Relaxed point defects in Zr5TiN4 (Cm)

Each is one defect in a periodic cell, named by the atoms that it adds and removes. Nearby atoms may have rearranged, and its site needn't be the most stable one. Unless it was free, the lattice is the bulk crystal's, which may come from another functional.

One interstitial H atom (HN16Ti4Zr20), relaxed in r2SCAN with the lattice free:
41
Lattice="-4.4951 4.8448 5.1732 8.9904 0.0012 -10.3476 -2.0372 -9.6897 -10.5642" pbc="T T T"
Zr 4.207 -6.401 -17.077
Zr 3.444 -4.852 -14.384
N 1.574 -8.123 -13.111
N 1.501 -4.845 -13.107
N 4.328 -3.278 -13.062
Ti -0.409 -4.848 -12.002
Zr -0.29 -8.138 -11.901
Zr 2.466 -6.403 -11.853
Zr 2.469 -3.29 -11.846
Zr 5.225 -1.558 -11.789
N 3.491 -4.855 -10.523
Zr -1.104 -6.404 -9.225
Zr 1.709 -4.848 -9.154
Zr -1.1 -3.293 -9.229
Zr 1.653 -1.558 -9.175
Zr 4.465 -0.003 -9.102
N -2.924 -6.42 -7.942
N -0.238 -4.848 -7.88
N -0.167 -1.576 -7.884
N 2.591 -3.279 -7.828
N 2.519 -0.002 -7.825
N 5.35 1.565 -7.777
Ti -2.146 -4.852 -6.771
Ti 0.607 -0.006 -6.726
Zr 0.727 -3.293 -6.621
Zr 3.482 -1.556 -6.565
Zr 3.493 1.562 -6.565
N -3.754 -4.845 -5.402
N 4.526 -0.009 -5.24
H 1.738 1.724 -5.22
Zr -2.84 -3.295 -4.002
Zr -0.081 -1.556 -3.949
Zr 2.728 -0.003 -3.869
Zr -0.088 1.559 -3.947
Zr 2.671 3.279 -3.903
N -1.903 -1.574 -2.663
N 0.78 -0.005 -2.595
N 0.849 3.271 -2.596
Ti -1.129 -0.004 -1.49
N -2.735 0.01 -0.122
Zr -1.823 1.548 1.28
